Relaxed structures from a DFT study of these cases:
- pentakis(dimethylamido)tantalum adsorbed on a full inhibitor layer of acetylacetone (enol) (bound by Hacac → C5H7O2* + ½ H2; 2.7 per nm²) on bare Cu(111)
- the reaction Ta(NMe2)5 → C10H29N5Ta* + H* (by C-H scission; Ta(NMe2)5 = pentakis(dimethylamido)tantalum) at a full inhibitor layer of acetylacetone (enol) (bound by Hacac → C5H7O2* + ½ H2; 2.7 per nm²) on bare Cu(111)
- the reaction [C5H7O2]* + Ta(NMe2)5 → NMe2* + [C5H7O2]Ta(NMe2)4* (Ta(NMe2)5 = pentakis(dimethylamido)tantalum) at a full inhibitor layer of acetylacetone (enol) (bound by Hacac → C5H7O2* + ½ H2; 2.7 per nm²) on bare Cu(111)
- the reaction Ta(NMe2)5 → Ta(NMe2)4* + NMe2* (Ta(NMe2)5 = pentakis(dimethylamido)tantalum) at a full inhibitor layer of acetylacetone (enol) (bound by Hacac → C5H7O2* + ½ H2; 2.7 per nm²) on bare Cu(111)
- pentakis(dimethylamido)tantalum adsorbed on a full inhibitor layer of acetylacetone (enol) (bound by Hacac → C5H7O2* + ½ H2; 2.7 per nm²), less one molecule per cell, on bare Cu(111)
- the reaction Ta(NMe2)5 → C10H29N5Ta* + H* (by C-H scission; Ta(NMe2)5 = pentakis(dimethylamido)tantalum) at a full inhibitor layer of acetylacetone (enol) (bound by Hacac → C5H7O2* + ½ H2; 2.7 per nm²), less one molecule per cell, on bare Cu(111)
- the reaction [C5H7O2]* + Ta(NMe2)5 → NMe2* + [C5H7O2]Ta(NMe2)4* (Ta(NMe2)5 = pentakis(dimethylamido)tantalum) at a full inhibitor layer of acetylacetone (enol) (bound by Hacac → C5H7O2* + ½ H2; 2.7 per nm²), less one molecule per cell, on bare Cu(111)
- the reaction Ta(NMe2)5 → Ta(NMe2)4* + NMe2* (Ta(NMe2)5 = pentakis(dimethylamido)tantalum) at a full inhibitor layer of acetylacetone (enol) (bound by Hacac → C5H7O2* + ½ H2; 2.7 per nm²), less one molecule per cell, on bare Cu(111)

They can include metastable forms and reference structures, such as a clean host or a free molecule. Learned potentials proposed many of the starting structures, and made any amorphous part.

A slab (C30Cu108H58N5O8Ta, net moment 0.7 μB), relaxed in r2SCAN+rVV10 with the first 54 atoms held:
210
Lattice="13.0813 0 0 -6.5407 11.3288 0 0 0 30" pbc="T T F"
Cu 2.907 0 6
Cu 7.267 0 6
Cu 11.628 0 6
Cu 0.727 1.259 6
Cu 5.087 1.259 6
Cu 9.448 1.259 6
Cu -1.454 2.518 6
Cu 2.907 2.518 6
Cu 7.267 2.518 6
Cu 0.727 3.776 6
Cu 5.087 3.776 6
Cu 9.448 3.776 6
Cu -1.454 5.035 6
Cu 2.907 5.035 6
Cu 7.267 5.035 6
Cu -3.634 6.294 6
Cu 0.727 6.294 6
Cu 5.087 6.294 6
Cu -1.454 7.553 6
Cu 2.907 7.553 6
Cu 7.267 7.553 6
Cu -3.634 8.811 6
Cu 0.727 8.811 6
Cu 5.087 8.811 6
Cu -5.814 10.07 6
Cu -1.453 10.07 6
Cu 2.907 10.07 6
Cu 1.454 0 8.056
Cu 5.814 0 8.056
Cu 10.174 0 8.056
Cu -0.727 1.259 8.056
Cu 3.634 1.259 8.056
Cu 7.994 1.259 8.056
Cu 1.454 2.518 8.056
Cu 5.814 2.518 8.056
Cu 10.174 2.518 8.056
Cu -0.727 3.776 8.056
Cu 3.634 3.776 8.056
Cu 7.994 3.776 8.056
Cu -2.907 5.035 8.056
Cu 1.454 5.035 8.056
Cu 5.814 5.035 8.056
Cu -0.727 6.294 8.056
Cu 3.634 6.294 8.056
Cu 7.994 6.294 8.056
Cu -2.907 7.553 8.056
Cu 1.454 7.553 8.056
Cu 5.814 7.553 8.056
Cu -5.087 8.811 8.056
Cu -0.727 8.811 8.056
Cu 3.634 8.811 8.056
Cu -2.907 10.07 8.056
Cu 1.454 10.07 8.056
Cu 5.814 10.07 8.056
Cu 13.069 0.002 10.098
Cu 10.89 1.226 10.077
Cu 2.167 1.255 10.092
Cu 6.549 1.269 10.106
Cu 0.009 2.517 10.116
Cu 4.332 2.502 10.093
Cu 8.697 2.507 10.117
Cu 6.545 3.755 10.119
Cu 10.891 3.783 10.099
Cu -0.011 5.011 10.093
Cu 4.343 5.017 10.092
Cu 8.707 5.021 10.092
Cu -2.179 6.256 10.123
Cu 2.196 6.27 10.103
Cu 6.553 6.284 10.11
Cu 4.334 7.536 10.086
Cu 8.725 7.534 10.133
Cu 0.006 7.558 10.077
Cu -2.198 8.804 10.11
Cu 2.173 8.795 10.094
Cu 6.543 8.793 10.089
Cu -0.015 10.046 10.13
Cu -4.365 10.05 10.108
Cu 4.365 10.065 10.088
Cu -2.177 11.305 10.097
Cu 2.161 11.312 10.065
Cu 2.156 3.777 10.2
Cu 11.561 2.449 12.032
Cu 0.736 6.308 12.017
Cu 5.096 1.242 12.08
Cu 9.421 1.217 12.118
Cu 0.703 1.27 12.122
Cu 9.443 3.711 12.107
Cu 5.072 3.755 12.09
Cu 7.201 5.02 12.14
Cu -3.584 6.244 12.12
Cu 5.09 6.291 12.085
Cu -1.42 7.512 12.065
Cu 2.936 7.556 12.144
Cu 5.061 8.79 12.081
Cu 2.904 10.091 12.08
Cu 7.251 10.055 12.072
Cu -3.617 11.306 12.075
Cu 0.736 11.318 12.116
Cu 2.934 2.521 12.179
Cu -1.431 5.016 12.245
Cu 2.937 5.042 12.24
Cu 7.205 7.542 12.177
Cu -3.613 8.785 12.173
Cu 0.734 8.829 12.181
Cu -1.418 10.079 12.201
Cu 5.03 11.293 12.183
Cu 7.255 2.482 12.27
Cu 0.704 3.789 12.263
O 8.645 5.063 13.704
O 2.215 1.3 13.778
O 8.316 8.133 13.848
O 6.393 11.265 13.817
N -0.413 4.382 13.858
O 1.887 8.02 13.88
O -2.233 9.25 13.93
H -1.407 2.509 14.089
O 3.2 5.498 14.211
O 6.972 2.702 14.295
H 0.587 6.217 14.256
C -1.053 3.368 14.683
H 4.794 0.362 14.834
C 0.184 5.346 14.779
H -2.465 6.174 14.786
C 1.989 1.466 15.03
C 8.896 4.937 14.961
C 2.458 8.26 15.003
C -4.883 8.674 15
C -2.671 9.804 14.992
H 2.253 10.375 14.96
C 12.933 0.223 15.063
H 5.769 5.406 15.064
C 3.778 6.129 15.136
H 6.082 8.474 15.052
H -1.928 3.762 15.216
H 1.016 4.899 15.342
H 3.908 2.321 15.378
C 7.464 2.916 15.43
H -0.353 2.974 15.429
H 2.583 3.454 15.417
H 10.9 0.647 15.484
H -0.551 5.699 15.515
C -3.218 5.92 15.539
H 4.756 10.27 15.521
C 3.399 7.415 15.594
C -3.897 9.473 15.586
C -1.813 10.881 15.574
C 0.915 0.873 15.701
C 2.881 2.445 15.727
C 6.932 8.37 15.734
C 2.07 9.55 15.662
H -0.793 10.515 15.696
C 8.347 3.961 15.785
C 4.948 5.442 15.792
H -3.729 6.85 15.789
H 0.994 9.533 15.846
C 5.125 11.257 15.805
H 4.696 4.406 16.018
H 6.956 7.318 16.035
H 7.362 0.941 16.219
H -0.536 7.811 16.305
H -2.742 5.535 16.444
C 7.068 1.949 16.524
H 3.888 7.779 16.491
H -4.143 9.953 16.523
H -2.19 11.272 16.518
H 5.981 1.944 16.628
H 6.794 8.991 16.619
H 2.595 9.73 16.6
H 5.292 5.946 16.695
H 0.814 1.073 16.761
H 2.831 2.371 16.815
H 8.668 3.992 16.819
H 5.241 11.322 16.887
H -2.099 7.906 17.12
H 11.25 2.542 17.158
C -1.025 7.998 17.272
H 0.548 3.366 17.441
H 7.523 2.184 17.486
H 1.442 6.949 17.603
H -0.811 9.036 17.56
H 7.856 6.153 18.079
H -4.014 7.441 18.128
C 11.092 2.806 18.21
H 10.045 3.082 18.333
N -0.558 7.086 18.3
C 0.282 3.547 18.489
C 0.88 7.226 18.505
N -1.123 3.888 18.629
C 8.561 6.686 18.731
H 1.132 8.269 18.745
H 11.282 1.904 18.811
H 0.921 4.355 18.858
H 0.527 2.642 19.066
Ta -1.592 5.711 19.257
N 9.519 5.768 19.315
H 1.216 6.603 19.337
H 7.978 7.2 19.509
H 8.167 4.173 19.647
C 8.88 4.802 20.197
H 9.625 4.137 20.649
H 8.336 5.298 21.012
H -0.985 8.063 21.01
N -0.917 5.966 21.11
H -0.706 3.925 21.543
C -0.802 7.27 21.739
C -0.632 4.893 22.042
H 0.205 7.42 22.154
H 0.384 4.985 22.454
H -1.519 7.391 22.564
H -1.328 4.895 22.894

A slab (C20Cu108H28O8), relaxed in r2SCAN+rVV10 with the first 54 atoms held:
164
Lattice="13.0813 0 0 -6.5407 11.3288 0 0 0 25" pbc="T T F"
Cu 2.907 0 6
Cu 7.267 0 6
Cu 11.628 0 6
Cu 0.727 1.259 6
Cu 5.087 1.259 6
Cu 9.448 1.259 6
Cu -1.454 2.518 6
Cu 2.907 2.518 6
Cu 7.267 2.518 6
Cu 0.727 3.776 6
Cu 5.087 3.776 6
Cu 9.448 3.776 6
Cu -1.454 5.035 6
Cu 2.907 5.035 6
Cu 7.267 5.035 6
Cu -3.634 6.294 6
Cu 0.727 6.294 6
Cu 5.087 6.294 6
Cu -1.454 7.553 6
Cu 2.907 7.553 6
Cu 7.267 7.553 6
Cu -3.634 8.811 6
Cu 0.727 8.811 6
Cu 5.087 8.811 6
Cu -5.814 10.07 6
Cu -1.453 10.07 6
Cu 2.907 10.07 6
Cu 1.454 0 8.056
Cu 5.814 0 8.056
Cu 10.174 0 8.056
Cu -0.727 1.259 8.056
Cu 3.634 1.259 8.056
Cu 7.994 1.259 8.056
Cu 1.454 2.518 8.056
Cu 5.814 2.518 8.056
Cu 10.174 2.518 8.056
Cu -0.727 3.776 8.056
Cu 3.634 3.776 8.056
Cu 7.994 3.776 8.056
Cu -2.907 5.035 8.056
Cu 1.454 5.035 8.056
Cu 5.814 5.035 8.056
Cu -0.727 6.294 8.056
Cu 3.634 6.294 8.056
Cu 7.994 6.294 8.056
Cu -2.907 7.553 8.056
Cu 1.454 7.553 8.056
Cu 5.814 7.553 8.056
Cu -5.087 8.811 8.056
Cu -0.727 8.811 8.056
Cu 3.634 8.811 8.056
Cu -2.907 10.07 8.056
Cu 1.454 10.07 8.056
Cu 5.814 10.07 8.056
Cu 2.168 1.247 10.073
Cu 6.524 1.244 10.076
Cu 10.89 1.236 10.143
Cu -0.016 2.501 10.1
Cu 4.343 2.501 10.078
Cu 8.715 2.506 10.08
Cu 2.19 3.79 10.116
Cu 6.524 3.765 10.073
Cu 10.898 3.763 10.114
Cu -0.015 5.013 10.103
Cu 4.344 5.028 10.14
Cu 8.723 5.036 10.106
Cu -2.179 6.266 10.141
Cu 2.205 6.29 10.133
Cu 6.519 6.281 10.083
Cu -4.351 7.54 10.083
Cu -0.013 7.538 10.093
Cu 4.354 7.527 10.128
Cu -2.188 8.798 10.118
Cu 2.193 8.79 10.093
Cu 6.529 8.803 10.074
Cu -4.367 10.056 10.094
Cu -0.026 10.057 10.091
Cu 4.356 10.074 10.119
Cu -2.183 11.298 10.116
Cu 2.173 11.326 10.103
Cu 6.504 11.321 10.12
Cu 2.877 0.001 12.117
Cu 7.235 0.002 12.1
Cu 0.75 1.234 12.119
Cu 5.059 1.25 12.122
Cu 9.364 1.227 12.144
Cu -1.389 2.477 12.134
Cu 2.908 2.479 12.123
Cu 7.198 2.498 12.089
Cu 0.754 3.724 12.101
Cu 5.071 3.712 12.118
Cu 9.38 3.805 12.094
Cu 7.247 4.992 12.089
Cu 0.733 6.282 12.064
Cu -1.387 7.539 12.134
Cu 7.244 7.546 12.063
Cu -3.687 8.846 12.129
Cu 0.736 8.813 12.071
Cu 5.108 8.801 12.092
Cu 7.267 10.047 12.113
Cu 2.869 10.091 12.116
Cu -1.44 4.99 12.207
Cu 5.117 6.212 12.169
Cu 9.384 6.259 12.155
Cu 2.934 7.634 12.219
Cu -1.481 10.084 12.196
Cu 2.898 4.993 12.256
Cu 5.111 11.288 12.281
O 10.117 2.554 13.57
O -2.879 7.509 13.617
O 2.417 5.596 14.142
O -1.173 9.747 14.115
O -1.058 4.67 14.157
O 5.315 6.261 14.181
O 4.603 11.076 14.177
C 2.362 6.84 14.41
C 3.466 7.762 14.351
H -0.163 1.729 14.546
C 4.804 7.313 14.641
H 0.22 6.85 14.659
H 3.225 8.744 14.749
H 0.634 0.179 14.768
H 7.735 2.514 14.767
C 9.828 2.724 14.833
H 1.004 8.466 14.802
H 8.057 6.731 14.868
C -3.101 7.626 14.898
H 8.6 0.999 15.037
C 1.096 7.399 15.007
H 6.424 8.631 15.018
C -0.1 0.86 15.216
C 11.644 0.178 15.276
C 8.583 2.061 15.3
C -1.341 4.269 15.32
H 9.354 5.643 15.312
C -1.548 9.556 15.301
C 8.985 6.664 15.448
C 5.631 8.13 15.59
C 10.631 3.467 15.676
C -2.479 8.563 15.704
O 2.469 10.243 15.975
H 5.411 0.159 16.065
H 0.589 4.744 16.077
H 1.164 7.292 16.097
H 5.056 8.888 16.115
H 0.258 1.188 16.191
H 6.119 7.454 16.294
H 0.157 10.317 16.311
C -0.931 10.447 16.339
H 8.431 2.172 16.373
C -0.442 4.738 16.433
C 11.031 0.041 16.522
H 8.772 6.836 16.502
H 10.412 3.391 16.734
H -0.703 5.767 16.697
H -2.736 8.537 16.755
C 3.232 10.763 16.808
H -0.537 4.117 17.323
H -1.304 10.254 17.343
H 11.572 0.456 17.363
C 2.804 10.741 18.266
H 1.737 10.961 18.329
H 2.947 9.729 18.658
H 9.905 0.105 18.893

A slab (C30Cu108H58N5O8Ta), relaxed in r2SCAN+rVV10 with the first 54 atoms held:
210
Lattice="13.0813 0 0 -6.5407 11.3288 0 0 0 30" pbc="T T F"
Cu 2.907 0 6
Cu 7.267 0 6
Cu 11.628 0 6
Cu 0.727 1.259 6
Cu 5.087 1.259 6
Cu 9.448 1.259 6
Cu -1.454 2.518 6
Cu 2.907 2.518 6
Cu 7.267 2.518 6
Cu 0.727 3.776 6
Cu 5.087 3.776 6
Cu 9.448 3.776 6
Cu -1.454 5.035 6
Cu 2.907 5.035 6
Cu 7.267 5.035 6
Cu -3.634 6.294 6
Cu 0.727 6.294 6
Cu 5.087 6.294 6
Cu -1.454 7.553 6
Cu 2.907 7.553 6
Cu 7.267 7.553 6
Cu -3.634 8.811 6
Cu 0.727 8.811 6
Cu 5.087 8.811 6
Cu -5.814 10.07 6
Cu -1.453 10.07 6
Cu 2.907 10.07 6
Cu 1.454 0 8.056
Cu 5.814 0 8.056
Cu 10.174 0 8.056
Cu -0.727 1.259 8.056
Cu 3.634 1.259 8.056
Cu 7.994 1.259 8.056
Cu 1.454 2.518 8.056
Cu 5.814 2.518 8.056
Cu 10.174 2.518 8.056
Cu -0.727 3.776 8.056
Cu 3.634 3.776 8.056
Cu 7.994 3.776 8.056
Cu -2.907 5.035 8.056
Cu 1.454 5.035 8.056
Cu 5.814 5.035 8.056
Cu -0.727 6.294 8.056
Cu 3.634 6.294 8.056
Cu 7.994 6.294 8.056
Cu -2.907 7.553 8.056
Cu 1.454 7.553 8.056
Cu 5.814 7.553 8.056
Cu -5.087 8.811 8.056
Cu -0.727 8.811 8.056
Cu 3.634 8.811 8.056
Cu -2.907 10.07 8.056
Cu 1.454 10.07 8.056
Cu 5.814 10.07 8.056
Cu 13.055 0 10.122
Cu 10.89 1.245 10.14
Cu 2.163 1.251 10.074
Cu 6.545 1.265 10.1
Cu -0.013 2.499 10.116
Cu 4.36 2.52 10.086
Cu 8.689 2.509 10.132
Cu 2.178 3.778 10.075
Cu 6.529 3.755 10.113
Cu 10.899 3.765 10.113
Cu -0.016 5.028 10.139
Cu 4.372 4.999 10.131
Cu 8.728 5.029 10.104
Cu -2.18 6.269 10.132
Cu 2.173 6.274 10.107
Cu 6.525 6.288 10.058
Cu -0.001 7.521 10.115
Cu 4.349 7.541 10.071
Cu 8.723 7.54 10.082
Cu -2.184 8.795 10.119
Cu 2.181 8.799 10.071
Cu 6.529 8.816 10.084
Cu -4.383 10.053 10.097
Cu -0.033 10.053 10.1
Cu 4.362 10.079 10.12
Cu -2.178 11.292 10.082
Cu 2.178 11.327 10.096
Cu 5.038 1.208 12.036
Cu 9.37 1.201 12.148
Cu -1.391 2.496 12.132
Cu 2.908 2.512 12.095
Cu 0.775 3.749 12.111
Cu 9.387 3.814 12.111
Cu 2.925 5.006 12.134
Cu 7.256 5.094 12.051
Cu 5.072 6.291 12.109
Cu 9.409 6.286 12.14
Cu -1.373 7.537 12.121
Cu 2.93 7.546 12.109
Cu 7.215 7.55 12.09
Cu -3.686 8.841 12.11
Cu 0.752 8.8 12.077
Cu 5.069 8.763 12.106
Cu 2.873 10.034 12.117
Cu 7.247 10.016 12.137
Cu -3.638 11.324 12.057
Cu 0.712 11.305 12.089
Cu 0.773 1.279 12.152
Cu -1.432 4.998 12.216
Cu 0.779 6.26 12.211
Cu -1.457 10.053 12.24
Cu 5.021 11.258 12.246
Cu 7.197 2.512 12.263
Cu 5.063 3.774 12.263
O 10.168 2.465 13.601
O -2.871 7.585 13.645
O 0.142 0.054 13.693
N 6.112 3.114 13.867
H 5.133 1.245 14.187
O -1.4 4.849 14.205
H 7.053 4.99 14.161
O -1.534 10.109 14.279
O 1.486 6.086 14.447
O 4.183 10.673 14.591
H 2.428 0.75 14.651
C 5.417 2.16 14.724
C 6.573 4.189 14.739
H -0.22 7.902 14.652
H 1.004 9.208 14.662
H 7.933 1.917 14.773
C 9.922 2.531 14.877
H 8.008 6.87 14.866
C 1.783 7.215 14.867
C -3.146 7.653 14.909
H 3.367 8.676 14.882
H -4.205 10.344 14.89
C -6.073 11.282 14.945
H 5.713 8.187 15.038
H 9.045 0.609 15.071
H 2.661 4.119 15.14
H 9.238 5.646 15.089
C 3.14 7.643 15.127
C 0.718 8.24 15.089
H 4.508 2.604 15.152
C -4.613 11.299 15.235
C 8.824 1.642 15.346
H 5.731 4.628 15.285
H 1.013 3.549 15.42
C -1.652 4.473 15.374
C 8.945 6.654 15.391
C -1.828 9.724 15.435
H 7.309 3.831 15.479
H 6.056 1.847 15.564
H 2.361 2.458 15.703
C 10.579 3.394 15.735
C 4.127 6.923 15.717
C 4.711 10.785 15.717
C 2.047 3.504 15.792
H 6.223 6.665 15.808
C 5.505 7.48 15.843
C -2.618 8.599 15.772
C 6.083 11.08 15.946
O 3.926 5.712 16.236
H 0.58 8.395 16.166
H 2.146 0.081 16.298
H -1.301 6.342 16.339
H 8.63 1.732 16.415
H 0.04 5.216 16.423
H -0.309 10.893 16.379
C -1.049 5.29 16.486
H 8.78 6.694 16.467
H 4.599 0.164 16.611
C -1.337 10.584 16.575
H 2.829 10.357 16.678
H 10.347 3.294 16.788
H 5.64 7.989 16.8
H -2.882 8.491 16.817
C 3.866 10.537 16.953
H 6.441 11.066 16.969
N 2.143 3.943 17.173
H 3.835 2.18 17.409
H -1.378 4.966 17.473
H 4.241 9.667 17.497
H -1.402 10.082 17.541
H 10.467 0.064 17.631
H 0.252 3.101 17.586
H 1.163 6.756 17.677
C 1.268 3.131 18.002
H 6.564 5.046 18.033
H 5.459 1.928 18.065
H 1.614 2.087 18.055
Ta 3.534 5.137 18.08
H 7.006 6.758 18.119
C 4.429 2.214 18.319
C 6.461 5.954 18.632
N 5.066 6.299 18.827
C 1.152 6.776 18.768
N 4.399 3.541 18.908
H 4.047 1.46 19.022
H 1.219 3.521 19.021
H 5.54 8.349 19.04
H 0.186 6.37 19.096
H 1.209 7.826 19.092
N 2.254 6.004 19.301
C 4.978 7.549 19.549
H 6.972 5.789 19.594
H 3.943 7.875 19.644
H 6.225 3.233 19.933
C 5.188 3.54 20.129
H 5.203 4.526 20.589
H 5.413 7.464 20.558
C 2.28 5.977 20.746
H 4.768 2.822 20.846
H 3.15 5.426 21.105
H 1.378 5.491 21.145
H 2.322 6.991 21.166

A slab (C30Cu108H58N5O8Ta), relaxed in r2SCAN+rVV10 with the first 54 atoms held:
210
Lattice="13.0813 0 0 -6.5407 11.3288 0 0 0 30" pbc="T T F"
Cu 2.907 0 6
Cu 7.267 0 6
Cu 11.628 0 6
Cu 0.727 1.259 6
Cu 5.087 1.259 6
Cu 9.448 1.259 6
Cu -1.454 2.518 6
Cu 2.907 2.518 6
Cu 7.267 2.518 6
Cu 0.727 3.776 6
Cu 5.087 3.776 6
Cu 9.448 3.776 6
Cu -1.454 5.035 6
Cu 2.907 5.035 6
Cu 7.267 5.035 6
Cu -3.634 6.294 6
Cu 0.727 6.294 6
Cu 5.087 6.294 6
Cu -1.454 7.553 6
Cu 2.907 7.553 6
Cu 7.267 7.553 6
Cu -3.634 8.811 6
Cu 0.727 8.811 6
Cu 5.087 8.811 6
Cu -5.814 10.07 6
Cu -1.453 10.07 6
Cu 2.907 10.07 6
Cu 1.454 0 8.056
Cu 5.814 0 8.056
Cu 10.174 0 8.056
Cu -0.727 1.259 8.056
Cu 3.634 1.259 8.056
Cu 7.994 1.259 8.056
Cu 1.454 2.518 8.056
Cu 5.814 2.518 8.056
Cu 10.174 2.518 8.056
Cu -0.727 3.776 8.056
Cu 3.634 3.776 8.056
Cu 7.994 3.776 8.056
Cu -2.907 5.035 8.056
Cu 1.454 5.035 8.056
Cu 5.814 5.035 8.056
Cu -0.727 6.294 8.056
Cu 3.634 6.294 8.056
Cu 7.994 6.294 8.056
Cu -2.907 7.553 8.056
Cu 1.454 7.553 8.056
Cu 5.814 7.553 8.056
Cu -5.087 8.811 8.056
Cu -0.727 8.811 8.056
Cu 3.634 8.811 8.056
Cu -2.907 10.07 8.056
Cu 1.454 10.07 8.056
Cu 5.814 10.07 8.056
Cu 13.05 0.003 10.129
Cu 10.896 1.243 10.149
Cu 2.168 1.253 10.067
Cu 6.549 1.264 10.104
Cu -0.01 2.507 10.115
Cu 4.362 2.519 10.085
Cu 8.69 2.511 10.132
Cu 2.179 3.781 10.074
Cu 6.529 3.756 10.116
Cu 10.898 3.766 10.118
Cu -0.026 5.025 10.117
Cu 4.371 4.998 10.131
Cu 8.727 5.031 10.108
Cu -2.178 6.27 10.142
Cu 2.183 6.277 10.083
Cu 6.521 6.287 10.06
Cu -0.009 7.537 10.101
Cu 4.344 7.544 10.077
Cu 8.723 7.541 10.083
Cu -2.183 8.795 10.123
Cu 2.182 8.8 10.081
Cu 6.526 8.815 10.085
Cu -0.026 10.049 10.109
Cu -4.383 10.054 10.095
Cu 4.364 10.084 10.134
Cu -2.172 11.29 10.084
Cu 2.182 11.324 10.099
Cu 5.04 1.212 12.037
Cu 9.366 1.201 12.137
Cu 0.787 1.31 12.127
Cu -1.38 2.5 12.133
Cu 2.911 2.529 12.088
Cu 0.778 3.78 12.115
Cu 9.389 3.819 12.115
Cu 2.91 5.031 12.142
Cu 7.256 5.094 12.057
Cu 0.775 6.277 12.118
Cu 5.064 6.29 12.112
Cu 9.413 6.286 12.145
Cu -1.354 7.534 12.136
Cu 2.908 7.525 12.141
Cu 7.214 7.546 12.086
Cu 5.057 8.75 12.113
Cu -3.683 8.845 12.109
Cu 0.76 8.784 12.114
Cu 2.867 10.02 12.131
Cu 7.241 10.005 12.127
Cu -3.631 11.326 12.05
Cu 0.717 11.303 12.091
Cu -1.423 5.001 12.242
Cu -1.451 10.054 12.241
Cu 7.192 2.526 12.27
Cu 5.05 3.78 12.261
Cu 5.016 11.246 12.304
O 0.267 0.083 13.631
O 10.18 2.458 13.571
O -2.841 7.613 13.614
N 6.076 3.116 13.867
H 5.16 1.209 14.165
O -1.313 4.819 14.25
H 6.971 5.011 14.193
O -1.354 10.071 14.261
O 4.296 10.75 14.451
H -3.925 10.839 14.543
H 7.922 1.924 14.717
C 5.421 2.125 14.713
H 5.802 7.195 14.686
C 9.913 2.517 14.848
C 6.487 4.201 14.754
H 8.062 6.872 14.85
H 0.315 7.41 14.91
C -3.109 7.701 14.884
C -5.949 11.309 14.887
H 9.021 0.598 15.002
H 2.329 1.198 14.95
H 3.416 8.323 14.977
H 1.148 8.962 15.026
H 2.841 3.576 15.139
H 9.32 5.685 15.092
C 2.033 0.173 15.196
H 4.503 2.526 15.165
C 8.807 1.629 15.292
H 5.622 4.625 15.28
C -1.672 4.462 15.402
H 1.874 5.019 15.4
C 9.003 6.691 15.378
C -1.742 9.746 15.409
H 6.078 1.82 15.54
H 1.114 3.42 15.463
H 7.202 3.854 15.517
C 0.833 8.089 15.601
C 4.815 10.805 15.59
C 10.543 3.381 15.719
C 2.015 3.994 15.739
C -2.596 8.663 15.732
C 5.738 7.306 15.778
C 3.266 7.59 15.761
C 6.196 11.034 15.854
H 5.939 8.362 15.984
C 1.979 7.379 16.231
H -4.273 11.287 16.236
H -1.259 6.349 16.299
H 6.485 6.689 16.266
C 4.385 6.918 16.267
H 8.603 1.702 16.359
H 0.118 8.369 16.374
H -0.246 10.929 16.374
H 8.837 6.742 16.453
H 2.933 10.332 16.534
H 4.651 0.187 16.6
C -1.187 5.293 16.554
C -1.274 10.612 16.555
H -0.13 5.092 16.74
H 10.262 3.29 16.76
H -2.879 8.572 16.774
C 3.946 10.61 16.811
H 6.526 10.995 16.885
H 3.165 2.004 17.106
O 4.333 5.989 17.129
N 2.283 3.925 17.157
O 1.683 6.589 17.198
H 1.409 2.009 17.331
H 10.47 0.205 17.397
H 5.177 3.736 17.526
H -1.74 5.095 17.471
H 4.364 9.831 17.452
H -1.344 10.105 17.517
C 2.336 2.542 17.592
Ta 2.78 5.372 18.519
H 0.225 3.649 18.595
C 5.358 3.69 18.599
H 2.48 2.474 18.671
H 6.322 4.183 18.8
H 5.466 2.634 18.892
H 2.523 9.01 18.879
H 4.937 8.299 18.998
N 4.277 4.314 19.33
N 3.248 7.112 19.488
H 1.294 7.874 19.456
C 0.183 4.077 19.593
C 2.318 8.214 19.613
H -0.778 4.599 19.703
H 5.293 6.708 19.682
C 4.603 7.55 19.736
N 1.293 4.989 19.822
H 0.189 3.261 20.33
H 2.379 8.674 20.611
H 4.694 8.019 20.727
C 4.438 4.133 20.757
H 4.416 3.066 21.028
H 5.404 4.534 21.102
C 1.15 5.559 21.152
H 0.201 6.106 21.247
H 3.649 4.64 21.309
H 1.969 6.24 21.37
H 1.137 4.766 21.914
